Relaxed structures: I-42m Cu2CdGeSe4(001) on F-43m AlAs(100)

1 cell of Cu2CdGeSe4(001) on 2 of AlAs(100), with [100] along [001]; the film is strained by −1.5% and −1.5% in the plane and +2.1% along its normal. The learned potential PET-MAD placed the film on the substrate, for up to three pairs of terminations. DFT then relaxed up to 6 Å on each side of the interface, with the rest of the substrate held and the rest of the film rigid, and the same atoms of each slab alone.

The interface (14 Al, 14 As, 4 Cd, 8 Cu, 4 Ge and 16 Se atoms), relaxed in r2SCAN+rVV10:
60
Lattice="4.0073 4.0073 0 -4.0073 4.0073 0 0 0 53.76" pbc="T T F"
As -2.002 3.728 6.998
As 2.004 4.293 7
Al 2.007 2.007 7.176
Al -4.006 4.005 8.47
Al 0 4.005 8.47
As 0.015 2 9.92
As -0.015 6.009 9.919
Al -2.004 2.004 11.332
Al 2.004 2.004 11.332
As -2.004 4.007 12.749
As 2.004 4.007 12.749
Al 0 0 14.166
Al 0 4.007 14.166
As 0 2.004 15.583
As 0 6.011 15.583
Al -2.004 2.004 16.999
Al 2.004 2.004 16.999
As -2.004 4.007 18.416
As 2.004 4.007 18.416
Al 0 0.001 19.825
Al 0 4.008 19.832
As -0.016 1.999 21.24
As 0.014 6.017 21.24
Al 2.002 2.005 22.624
Al -2.005 2.005 22.686
As -2.073 4.047 24.072
As 2.069 3.97 24.072
Al -0.002 4.008 25.233
Cu -0.001 0.002 25.379
Se -0.089 1.987 26.759
Se 0.082 6.03 26.759
Ge 2 6.008 28.262
Cd 2 2.001 28.353
Se -2.026 3.841 29.823
Se 2.013 4.168 29.824
Cu -0.007 4.005 31.094
Cu 4 4.003 31.124
Se 0.146 2.001 32.4
Se -0.157 6.008 32.404
Ge 1.998 1.997 33.923
Cd 2 6.002 33.921
Se 1.997 3.849 35.443
Se -2.013 4.15 35.442
Cu -0.008 4.002 36.74
Cu 3.999 4.005 36.742
Se -0.157 2 38.041
Se 0.146 6.008 38.037
Cd -2.008 6.002 39.559
Ge 1.998 6.004 39.56
Se -2.01 3.849 41.08
Se 1.994 4.15 41.079
Cu -0.009 4.005 42.38
Cu 3.999 4.002 42.378
Se 0.13 2.008 43.659
Se -0.143 6 43.663
Ge 1.996 1.998 45.168
Cd 1.999 6.005 45.253
Se 2.212 3.8 46.719
Se -2.228 4.203 46.723
Cu -0.008 3.998 46.789

The strained slab of I-42m Cu2CdGeSe4(001) alone (4 Cd, 8 Cu, 4 Ge and 16 Se atoms), relaxed in r2SCAN+rVV10:
32
Lattice="4.0073 4.0073 0 -4.0073 4.0073 0 0 0 33.6" pbc="T T F"
Cu 4.002 4.004 6.724
Se -0.207 2.218 6.809
Se 0.193 5.79 6.809
Cd 1.996 1.996 8.299
Ge 1.997 6.005 8.376
Se -2.023 3.863 9.88
Se 2.007 4.137 9.879
Cu -0.008 4.001 11.159
Cu 3.998 3.998 11.177
Se 0.142 1.996 12.459
Se -0.161 6.003 12.463
Ge -2.014 5.999 13.982
Cd 1.996 5.997 13.98
Se 1.993 3.844 15.502
Se -2.017 4.145 15.501
Cu -0.012 3.998 16.8
Cu 3.995 4 16.802
Se -0.161 1.995 18.1
Se 0.142 6.003 18.096
Cd -2.012 5.997 19.618
Ge 1.994 5.999 19.619
Se -2.014 3.844 21.14
Se 1.99 4.145 21.138
Cu -0.013 4 22.439
Cu 3.995 3.998 22.437
Se 0.126 2.003 23.718
Se -0.147 5.995 23.722
Ge 1.992 1.993 25.227
Cd 1.995 6 25.312
Se 2.208 3.795 26.778
Cu -0.012 3.993 26.849
Se -2.232 4.198 26.782

The interface (14 Al, 14 As, 4 Cd, 8 Cu, 4 Ge and 16 Se atoms), relaxed in r2SCAN+rVV10:
60
Lattice="4.0073 4.0073 0 -4.0073 4.0073 0 0 0 56" pbc="T T F"
As -2.001 3.984 6.663
Al -3.483 4.006 8.456
Al -0.526 4.009 8.46
As 0.004 2.005 9.772
As 0 6.012 9.774
Al 2.004 2.027 11.203
Al 2.005 5.987 11.201
As -2.004 4.007 12.612
As 2.004 4.007 12.612
Al 0 0 14.029
Al 0 4.007 14.029
As 0 2.004 15.446
As 0 6.011 15.446
Al -2.004 2.004 16.863
Al 2.004 2.004 16.863
As -2.004 4.007 18.279
As 2.004 4.007 18.279
Al 0 0 19.696
Al 0 4.007 19.696
As -0.014 2.003 21.122
As 0.012 6.011 21.102
Al -1.988 6.014 22.502
Al 1.985 6.006 22.552
As -1.976 4.032 23.951
As 2.031 3.98 23.966
Al 0.017 3.458 25.247
Al 0.033 0.51 25.267
As -0.451 1.995 27.019
Cu 1.284 2.432 28.552
Se -2.064 4.349 29.318
Se 1.536 4.616 29.348
Cd -0.26 0.456 30.768
Ge -0.274 4.463 30.876
Se -0.266 2.589 32.386
Se -0.283 6.341 32.372
Cu -2.281 2.455 33.647
Cu 1.731 2.452 33.663
Se -2.432 4.458 34.964
Se 1.879 4.458 34.96
Ge -0.277 0.447 36.483
Cd -0.275 4.452 36.481
Se -0.277 2.299 38.003
Se -0.28 6.607 38.002
Cu -2.283 2.453 39.3
Cu 1.724 2.455 39.302
Se -2.128 4.458 40.597
Se 1.576 4.458 40.601
Cd -0.275 0.445 42.118
Ge -0.277 4.454 42.12
Se -0.28 2.6 43.639
Se -0.277 6.306 43.64
Cu -2.283 2.455 44.939
Cu 1.724 2.452 44.937
Se -2.418 4.45 46.223
Se 1.863 4.466 46.219
Ge -0.278 0.448 47.728
Cd -0.276 4.455 47.813
Se -0.063 2.25 49.279
Cu -2.282 2.448 49.349
Se -0.495 6.661 49.283
